Relaxed structures: P63/mmc Ru(0001) on R-3 Te4O9(0001)

12 cells of Ru(0001) on 1 of Te4O9(0001), with [01-10] along [11-20]; the film is strained by −0.6% and −0.6% in the plane and +0.4% along its normal. The learned potential PET-MAD placed the film on the substrate, for up to three pairs of terminations. DFT then relaxed up to 6 Å on each side of the interface, with the rest of the substrate held and the rest of the film rigid, and the same atoms of each slab alone.

The interface (O72Ru72Te32), relaxed in r2SCAN+rVV10:
176
Lattice="9.2981 0 0 -4.649 8.0524 0 0 0 43.2" pbc="T T F"
O 1.53 0.21 6.511
O 8.354 1.224 6.516
O 4.066 6.623 6.514
Te 3.478 0.423 6.788
Te 7.194 2.804 6.792
Te 3.279 4.831 6.789
O -0.548 3.93 6.92
O 1.523 5.611 6.916
O -0.976 6.564 6.918
O 5.541 0.715 7.304
O 2.498 2.897 7.3
O 5.911 4.444 7.304
Te 0.001 0.003 7.634
Te 0.001 5.372 8.125
O 3.242 0.77 8.648
O 3.695 4.864 8.649
O 7.009 2.426 8.652
O 0.484 1.473 8.838
O -3.614 6.903 8.836
O 3.138 7.741 8.842
Te 6.106 0.572 9.121
Te 2.091 2.484 9.118
Te 5.755 5.006 9.121
O 0.901 4.12 9.256
O -1.53 5.22 9.259
O 0.635 6.774 9.26
O 4.01 1.288 11.405
O 6.178 2.829 11.405
O 3.759 3.936 11.405
Te -1.124 3.078 11.571
Te 2.545 5.54 11.571
Te -1.421 7.487 11.571
O 1.516 0.257 11.777
O 8.317 1.185 11.777
O 4.113 6.611 11.777
O 0.93 3.285 12.075
O -2.269 5.605 12.075
O 1.339 7.215 12.075
Te 4.649 2.684 12.521
Te 0 0 12.958
O -1.339 3.522 13.405
O 2.269 5.132 13.405
O -0.93 7.451 13.405
O 5.63 1.499 13.703
O 3.132 2.427 13.703
O 5.185 4.126 13.703
Te 1.421 3.25 13.908
Te -2.545 5.197 13.908
Te 1.124 7.658 13.908
O 0.639 1.396 14.075
O -3.759 6.801 14.075
O 3.12 7.908 14.075
O -0.639 3.972 16.217
O 1.529 5.513 16.217
O -0.89 6.62 16.217
Te 2.545 0.172 16.384
Te 7.877 2.118 16.384
Te 3.525 5.762 16.384
O 4.113 1.242 16.589
O 6.165 2.941 16.589
O 3.668 3.869 16.589
O 7.029 0.236 16.887
O 1.339 1.847 16.887
O 5.579 5.969 16.887
Te 0 5.368 17.334
Te 4.649 2.684 17.771
O -0.93 2.083 18.217
O 3.31 6.206 18.217
O -2.38 7.816 18.217
O 0.981 4.183 18.515
O -1.517 5.111 18.515
O 0.536 6.81 18.515
Te 1.124 2.29 18.721
Te -3.228 5.934 18.721
Te 2.104 7.881 18.721
O 5.539 1.433 18.887
O 3.12 2.539 18.887
O 5.288 4.08 18.887
O 1.542 0.18 20.999
O 8.362 1.239 21.001
O 4.033 6.615 20.996
Te 3.502 0.442 21.226
Te 7.156 2.806 21.225
Te 3.281 4.788 21.227
O -0.564 3.837 21.337
O 1.596 5.634 21.343
O -1.039 6.612 21.334
O 5.606 0.492 21.871
O 2.279 2.937 21.872
O 6.061 4.604 21.868
Te 4.646 8.045 22.142
Te -0.004 5.361 22.536
O 3.277 0.803 23.099
O 6.948 2.429 23.096
O 3.71 4.801 23.097
Te 5.901 0.693 23.735
Te 2.3 2.578 23.735
Te 5.736 4.753 23.732
O 0.784 1.478 24.023
O -3.758 6.617 24.027
O 2.966 7.988 24.026
O 1.087 4.1 24.103
O -1.639 5.036 24.111
O 0.547 6.933 24.106
Ru 7.761 0.002 26.115
Ru 0.774 1.342 26.117
Ru 0.801 4.065 26.141
Ru -1.533 5.345 26.144
Ru -3.864 6.727 26.115
Ru 0.743 6.72 26.144
Ru 5.419 1.391 26.185
Ru -1.545 2.695 26.17
Ru 3.143 2.686 26.184
Ru 5.403 4.005 26.191
Ru 3.1 5.371 26.171
Ru -1.545 8.047 26.169
Ru 1.552 0.01 28.173
Ru -0.769 1.345 28.172
Ru 3.873 1.331 28.224
Ru 1.54 2.688 28.191
Ru 6.219 2.693 28.229
Ru -0.768 4.034 28.193
Ru 3.869 4.043 28.228
Ru -3.09 5.393 28.194
Ru 1.555 5.378 28.194
Ru -0.77 6.716 28.195
Ru 3.885 6.72 28.171
Ru 1.567 8.051 28.191
Ru 3.098 0 30.344
Ru 7.76 0.007 30.332
Ru 0.78 1.349 30.329
Ru 5.437 1.346 30.339
Ru -1.531 2.693 30.345
Ru 3.097 2.692 30.339
Ru 0.779 4.037 30.338
Ru 5.433 4.041 30.333
Ru -1.542 5.376 30.337
Ru 3.103 5.39 30.344
Ru -3.868 6.723 30.335
Ru 0.782 6.719 30.334
Ru 1.557 0.01 32.491
Ru 6.206 0.01 32.491
Ru -0.767 1.352 32.491
Ru 3.882 1.352 32.491
Ru 1.557 2.694 32.491
Ru 6.206 2.694 32.491
Ru -0.767 4.036 32.491
Ru 3.882 4.036 32.491
Ru -3.092 5.378 32.491
Ru 1.557 5.378 32.491
Ru -0.767 6.721 32.491
Ru 3.882 6.721 32.491
Ru 3.106 0.011 34.648
Ru 7.755 0.011 34.648
Ru 0.782 1.353 34.648
Ru 5.431 1.353 34.648
Ru -1.543 2.695 34.648
Ru 3.106 2.695 34.648
Ru 0.782 4.037 34.648
Ru 5.431 4.037 34.648
Ru -1.543 5.379 34.648
Ru 3.106 5.379 34.648
Ru -3.867 6.721 34.648
Ru 0.782 6.721 34.648
Ru 1.558 0.011 36.706
Ru 6.207 0.011 36.706
Ru -0.766 1.353 36.706
Ru 3.883 1.353 36.706
Ru 1.558 2.695 36.706
Ru 6.207 2.695 36.706
Ru -0.766 4.037 36.706
Ru 3.883 4.037 36.706
Ru -3.091 5.379 36.706
Ru 1.558 5.379 36.706
Ru -0.766 6.721 36.706
Ru 3.883 6.721 36.706

The strained slab of P63/mmc Ru(0001) alone (Ru72), relaxed in r2SCAN+rVV10:
72
Lattice="9.2981 0 0 -4.649 8.0524 0 0 0 24" pbc="T T F"
Ru 3.105 0.002 6.717
Ru 7.754 0.002 6.717
Ru 0.781 1.344 6.717
Ru 5.43 1.344 6.717
Ru -1.544 2.686 6.717
Ru 3.105 2.686 6.717
Ru 0.781 4.029 6.717
Ru 5.43 4.029 6.717
Ru -1.544 5.371 6.717
Ru 3.105 5.371 6.717
Ru -3.868 6.713 6.717
Ru 0.781 6.713 6.717
Ru -0.771 1.34 8.77
Ru 3.878 1.34 8.77
Ru 1.553 2.682 8.77
Ru 6.202 2.682 8.77
Ru -0.771 4.024 8.77
Ru 3.878 4.024 8.77
Ru -3.096 5.366 8.77
Ru 1.553 5.366 8.77
Ru -0.771 6.708 8.77
Ru 3.878 6.708 8.77
Ru -3.096 8.05 8.77
Ru 1.553 8.05 8.77
Ru 3.104 0 10.903
Ru 7.753 0 10.903
Ru 0.779 1.342 10.903
Ru 5.428 1.342 10.903
Ru -1.545 2.684 10.903
Ru 3.104 2.684 10.903
Ru 0.779 4.026 10.903
Ru 5.428 4.026 10.903
Ru -1.545 5.368 10.903
Ru 3.104 5.368 10.903
Ru -3.87 6.71 10.903
Ru 0.779 6.71 10.903
Ru 1.555 0.001 13.061
Ru 6.204 0.001 13.061
Ru -0.77 1.343 13.061
Ru 3.879 1.343 13.061
Ru 1.555 2.685 13.061
Ru 6.204 2.685 13.061
Ru -0.77 4.027 13.061
Ru 3.879 4.027 13.061
Ru -3.094 5.369 13.061
Ru 1.555 5.369 13.061
Ru -0.77 6.711 13.061
Ru 3.879 6.711 13.061
Ru 3.104 0.002 15.217
Ru 7.753 0.002 15.217
Ru 0.779 1.344 15.217
Ru 5.428 1.344 15.217
Ru -1.545 2.686 15.217
Ru 3.104 2.686 15.217
Ru 0.779 4.028 15.217
Ru 5.428 4.028 15.217
Ru -1.545 5.37 15.217
Ru 3.104 5.37 15.217
Ru -3.87 6.712 15.217
Ru 0.779 6.712 15.217
Ru 1.556 0.002 17.276
Ru 6.205 0.002 17.276
Ru -0.769 1.344 17.276
Ru 3.881 1.344 17.276
Ru 1.556 2.686 17.276
Ru 6.205 2.686 17.276
Ru -0.769 4.028 17.276
Ru 3.881 4.028 17.276
Ru -3.093 5.37 17.276
Ru 1.556 5.37 17.276
Ru -0.769 6.712 17.276
Ru 3.881 6.712 17.276
